Relaxed surfaces of BaSeO4 (Pnma)

Miller indices refer to the conventional cell with roughly a = 9.0 Å, b = 5.7 Å, c = 7.3 Å. A slab's termination, or an adsorbate's site, needn't be the most stable one. Unless it was free, the lattice is the bulk crystal's, which may come from another functional.

A (210) slab with H2O added as an adsorbate (Ba12H2O49Se12), relaxed in r2SCAN with the first 48 atoms held:
75
Lattice="7.381 0 0 0 14.543 0 0 0 26.0408" pbc="T T F"
O 6.167 0.753 6.5
O 4.905 8.025 6.5
O 4.836 3.11 7.078
O 6.236 10.381 7.078
Se 5.925 1.962 7.565
Se 5.147 9.233 7.565
O 3.19 5.519 7.732
O 0.988 7.166 7.666
O 0.501 12.791 7.732
O 2.702 14.438 7.666
Ba 5.88 5.713 7.875
Ba 5.191 12.984 7.875
O 7.29 2.8 7.984
O 3.782 10.071 7.984
Se 2.059 6.329 8.6
Se 1.631 13.601 8.6
Ba 2.565 2.609 8.654
Ba 1.125 9.881 8.654
O 5.26 1.224 8.908
O 5.812 8.495 8.908
O 1.195 5.172 9.416
O 2.496 12.443 9.416
O 0.959 0.119 9.674
O 2.731 7.39 9.674
O 4.486 3.983 10.021
O 6.585 11.255 10.021
O 5.944 6.083 10.674
O 5.127 13.355 10.674
O 3.56 1.268 11.335
O 1.406 2.861 11.277
Se 5.011 4.862 11.293
O 0.131 8.539 11.335
O 2.285 10.133 11.277
Se 6.061 12.134 11.293
Ba 6.35 1.216 11.373
Ba 4.721 8.487 11.373
Se 2.37 1.928 12.248
O 3.821 5.523 12.205
Ba 1.031 5.575 12.168
Se 1.32 9.2 12.248
Ba 2.66 12.846 12.168
O 7.25 12.794 12.205
O 5.975 3.929 12.264
O 5.096 11.201 12.264
O 1.437 0.707 12.866
O 2.254 7.979 12.866
O 2.895 2.807 13.52
O 0.796 10.079 13.52
O 4.721 13.916 13.739
O 6.556 6.812 13.904
O 6.132 1.638 14.131
O 4.862 8.923 14.116
O 2.09 5.506 14.652
O 1.729 12.889 14.672
Se 5.295 0.416 14.882
Ba 4.788 4.146 14.888
Ba 6.302 11.474 14.872
Se 5.712 7.772 14.951
O 0.077 3.879 15.525
Ba 1.416 1.103 15.674
Ba 2.062 8.224 15.731
O 4.109 1.128 15.754
O 4.643 6.815 15.761
O 6.384 14.139 15.812
Se 1.41 4.751 15.976
O 6.715 8.607 15.957
O 3.782 11.628 15.958
Se 2.243 12.221 16.113
O 1.24 10.941 16.408
O 2.52 3.637 16.49
O 1.091 5.942 17.04
H 3.97 10.222 17.122
O 2.125 13.421 17.207
O 3.89 9.301 17.439
H 4.785 8.966 17.564
